Relaxed crystal structures

CrRhPt2 (P4/mmm), relaxed in r2SCAN:
{"group": "P4/mmm", "cell": {"a": 3.851, "c": 3.866}, "sites": [["Cr", "1a", 0, 0, 0], ["Rh", "1c", 0.5, 0.5, 0], ["Pt", "2e", 0, 0.5, 0.5]]}
